Relaxed structures: amorphous Hf55Lu45 oxynitride with 50% N

A learned potential made each cell by melting and quenching, and DFT then relaxed it at 0 K.

A cell of the glass, with its volume free (Hf24Lu18N30O30), relaxed in r2SCAN+rVV10:
102
Lattice="11.2675 0 0 0 11.2675 0 0 0 11.2675" pbc="T T T"
N 3.265 2.753 0.321
O 0.472 5.881 0.311
Hf 1.425 1.845 0.357
Lu 10.292 4.077 0.507
Lu 7.927 1.042 0.719
N 9.334 8.153 0.866
N 6.244 7.481 0.978
O 3.42 6.232 1.113
N 9.798 11.078 1.227
N 2.072 0.193 1.402
N 4.157 9.721 1.486
Lu 4.377 0.917 1.703
N 0.3 2.856 1.783
Lu 4.312 4.137 1.76
Hf 6.21 9.525 1.76
Lu 1.435 6.948 1.937
Lu 8.097 6.522 2.063
O 6.461 0.201 2.286
O 0.641 8.912 2.256
Hf 4.735 7.208 2.447
Hf 9.899 9.42 2.436
Lu 10.51 1.231 2.748
O 5.535 2.634 2.698
O 8.481 1.901 2.792
Hf 2.498 10.1 2.832
O 7.845 9.478 3.037
O 9.045 4.843 3.126
N 5.677 5.537 3.099
O 0.644 5.681 3.349
O 3.139 3.244 3.356
O 2.903 7.879 3.405
O 5.709 8.462 3.66
Lu 1.129 3.469 3.76
Lu 7.296 3.515 3.757
N 3.622 0.28 3.854
O 9.012 7.43 3.944
Hf 7.759 0.204 3.953
N 9.795 10.851 4.072
O 0.474 1.524 4.508
Hf 4.508 2.139 4.569
Hf 10.253 5.843 4.553
O 1.444 9.924 4.685
Hf 7.389 8.421 4.976
N 6.649 1.736 5.106
Hf 5.239 5.662 5.139
Hf 2.196 7.816 5.372
O 11.216 4.219 5.478
Hf 11.238 11.032 5.504
N 6.98 4.654 5.744
O 0.299 7.255 5.695
N 7.501 10.312 5.651
N 4.47 3.821 5.776
Hf 2.995 11.042 5.862
N 3.41 6.384 6.041
N 6.104 7.215 6.219
N 4.348 1.116 6.474
N 9.484 5.823 6.502
Hf 6.12 0.206 6.656
O 8.422 8.033 6.789
N 2.931 9.162 6.815
N 1.417 0.404 6.952
Hf 6.133 3.129 7.029
Hf 7.561 5.986 7.186
N 10.672 9.717 7.154
Hf 10.674 4.431 7.388
Hf 3.348 4.709 7.374
Hf 10.326 7.588 7.361
Lu 4.501 7.917 7.685
O 10.301 2.457 7.843
O 1.507 3.987 7.843
Lu 8.499 9.972 7.822
O 6.145 9.793 7.966
N 6.864 1.361 8.119
Lu 1.259 9.918 8.243
N 7.837 4.096 8.313
Lu 1.033 1.865 8.451
N 4.698 3.556 8.46
N 11.11 6.126 8.747
Hf 8.604 2.136 8.925
N 3.359 6.132 8.919
N 9.271 8.388 9.308
O 6.652 6.601 9.364
O 8.921 0.189 9.528
Lu 1.559 5.169 9.815
Lu 5.584 10.633 9.802
O 3.775 0.498 9.867
O 4.296 8.8 9.875
N 0.945 0.295 9.987
Hf 4.634 2.426 10.137
O 0.477 3.279 10.281
Hf 7.397 4.634 10.268
O 0.797 8.728 10.363
Lu 4.688 6.626 10.537
Hf 10.539 7.226 10.531
Lu 10.411 10.366 10.59
Hf 7.733 7.936 10.673
N 8.505 2.915 10.854
Lu 2.627 10.129 10.93
O 5.556 4.375 11.123
O 5.915 1.226 11.153
N 8.752 5.847 11.186
O 7.095 9.883 11.173

A cell of the glass, with its volume free (Hf22Lu18N28O29), relaxed in r2SCAN+rVV10:
97
Lattice="11.0217 0 0 0 11.0217 0 0 0 11.0217" pbc="T T T"
N 2.428 7.294 0.042
Hf 6.357 8.832 0.027
Lu 10.996 0.612 0.132
N 8.679 1.35 0.18
Hf 3.685 10.998 0.364
Hf 8.298 3.341 0.622
O 1.833 3.951 0.707
O 4.449 5.191 0.809
Lu 9.094 6.525 0.838
Hf 6.676 1.06 1.008
Lu 3.751 3.086 1.184
Lu 1.167 8.824 1.238
O 4.689 9.149 1.443
N 7.577 8.232 1.533
N 1.971 10.931 1.458
O 9.843 4.422 1.587
Lu 3.919 7.039 1.73
O 4.589 1.205 2.02
O 10.665 7.573 2.158
N 7.504 2.952 2.54
Lu 0.879 4.226 2.658
O 6.93 11.02 2.702
O 2.163 6.094 2.759
O 9.921 10.424 3.013
Hf 8.922 8.511 3.091
Hf 5.906 9.193 3.26
O 2.934 3.476 3.368
Hf 3.014 10.974 3.362
Hf 8.842 4.388 3.499
N 8.446 6.401 3.562
N 1.776 9.178 3.591
Lu 8.591 1.062 3.758
N 4.866 7.178 3.753
Lu 5.616 2.615 3.876
Hf 0.949 7.274 4.002
O 10.088 2.765 4.065
O 1.511 0.893 4.23
N 10.901 5.294 4.381
Lu 3.438 5.326 4.461
N 7.476 8.878 4.508
N 4.521 9.929 4.505
Hf 0.257 10.29 4.579
O 4.16 1.373 4.734
Lu 6.545 6.37 4.917
N 10.331 8.35 5.045
O 5.351 4.381 5.166
O 6.907 1.681 5.262
O 9.543 0.163 5.503
N 8.238 4.475 5.524
Hf 9.46 6.501 5.547
N 2.308 6.963 5.495
Lu 2.509 2.336 5.586
Hf 3.899 8.235 5.559
Hf 10.287 3.71 6.039
Hf 8.518 9.441 6.259
Lu 5.127 0.227 6.373
O 2.78 4.361 6.37
O 0.935 10.673 6.517
N 5.244 7.042 6.613
O 0.729 2.514 6.783
Hf 7.324 3.061 6.786
N 10.378 5.446 7.094
N 8.221 7.362 7.106
N 6.704 9.872 7.208
Lu 1.366 6.208 7.341
O 3.734 9.416 7.298
Hf 10.433 0.87 7.421
N 9.103 2.527 7.435
Lu 4.562 5.068 7.383
N 3.39 1.329 7.582
O 6.274 1.587 7.93
Hf 6.45 8.04 7.982
N 9.378 10.296 8.009
Hf 2.229 10.663 8.044
O 6.625 4.558 8.183
O 1.332 8.309 8.36
O 3.145 6.27 8.508
Lu 8.79 5.588 8.575
Lu 1.904 2.683 8.773
Lu 7.577 0.029 8.96
N 0.705 0.838 9.088
O 1.148 4.675 9.11
Lu 10.337 8.701 9.141
Hf 4.868 2.1 9.357
N 4.08 4.019 9.351
Hf 3.295 8.045 9.368
O 7.709 8.912 9.617
O 9.883 6.807 9.923
N 5.34 7.422 9.864
O 2.942 9.958 9.863
Hf 5.868 4.905 10.316
Hf 2.523 5.284 10.348
N 3.262 1.71 10.515
N 5.845 10.937 10.57
N 7.849 5.12 10.681
N 6.093 2.909 11.005
O 10.73 9.615 10.977

A cell of the glass, with its volume free (Hf24Lu19N31O30), relaxed in r2SCAN+rVV10:
104
Lattice="11.2708 0 0 0 11.2708 0 0 0 11.2708" pbc="T T T"
O 7.499 3.199 0.004
Hf 2.793 1.441 0.25
N 4.943 1.477 0.227
Hf 7.409 8.094 0.198
N 5.563 7.103 0.259
Lu 4.214 8.846 0.54
Hf 0.667 7.123 0.562
Hf 6.531 11.203 0.661
Hf 1.221 10.15 0.879
N 4.768 4.434 1.031
O 2.178 5.613 0.978
N 10.532 4.465 1.05
N 8.192 10 1.187
N 1.707 2.923 1.469
N 2.145 8.334 1.463
Hf 5.908 2.802 1.604
N 2.585 0.176 1.911
Hf 5.881 5.912 1.901
Hf 9.152 5.868 1.94
N 5.456 9.951 1.966
N 10.707 7.126 2.24
O 7.544 7.294 2.251
Hf 9.182 0.117 2.363
N 7.18 1.24 2.35
Hf 3.149 4.178 2.363
N 11.19 10.62 2.41
O 7.186 4.4 2.52
Hf 0.066 3.368 2.721
O 9.823 2.001 2.8
Lu 4.476 0.267 3.085
N 4.331 2.614 3.054
N 4.409 6.19 3.25
Lu 2.336 6.971 3.248
Lu 7.12 9.206 3.184
O 9.664 4.596 3.567
Hf 1.381 0.187 3.688
Lu 10.646 8.866 3.704
N 1.361 4.811 3.773
Lu 8.125 2.915 3.856
O 8.89 10.375 4.095
O 0.859 2.016 4.254
Hf 10.795 5.971 4.619
O 3.124 10.578 4.582
O 9.305 7.423 4.735
N 0.852 7.589 4.705
Hf 5.178 6.768 5.1
N 6.246 8.621 5.059
O 5.338 0.585 5.185
Lu 4.539 2.804 5.163
N 0.553 10.435 5.354
O 6.582 3.199 5.488
N 3.642 7.839 5.722
O 8.75 1.833 5.765
Lu 1.272 3.618 5.8
N 4.513 4.948 6.017
Hf 1.818 8.803 5.977
Hf 4.789 9.918 5.994
Lu 10.002 0.108 6.088
N 10.631 4.671 6.199
Lu 8.059 8.198 6.253
O 2.844 2.271 6.405
Lu 6.758 1.258 6.703
Lu 1.838 0.482 7.045
N 6.952 6.406 6.972
Hf 6.166 4.573 7.132
Hf 9.552 3.261 7.257
O 8.885 10.028 7.297
N 11.026 1.785 7.422
N 3.217 10.097 7.455
N 6.1 10.459 7.521
Lu 3.343 6.328 7.562
O 1.434 7.641 7.589
N 1.983 4.644 7.695
O 9.894 7.48 7.856
O 5.014 1.895 7.955
O 7.5 2.999 7.968
Lu 0.102 5.835 8.089
Hf 3.273 3.183 8.347
O 0.456 10.456 8.325
N 9.489 4.674 8.788
N 4.924 4.558 8.864
Lu 8.241 6.467 8.866
O 2.553 1.285 9.004
Hf 7.505 10.305 9.002
Lu 4.499 11.207 9.034
Hf 10.225 9.134 9.051
Lu 2.118 9.026 9.172
Hf 11.089 0.964 9.395
O 3.399 7.369 9.542
O 9.482 11.094 9.595
Lu 6.15 2.733 9.737
N 8.292 8.521 9.667
O 6.894 0.718 9.854
O 10.839 2.794 10.25
O 0.616 5.848 10.181
O 2.771 3.444 10.339
O 5.988 9.714 10.485
Lu 4.031 5.627 10.629
N 0.285 8.789 10.605
O 3.125 10.324 10.607
Hf 9.174 4.136 10.743
O 0.95 0.562 10.994
Hf 0.976 4.072 11.101
N 8.438 6.09 11.215
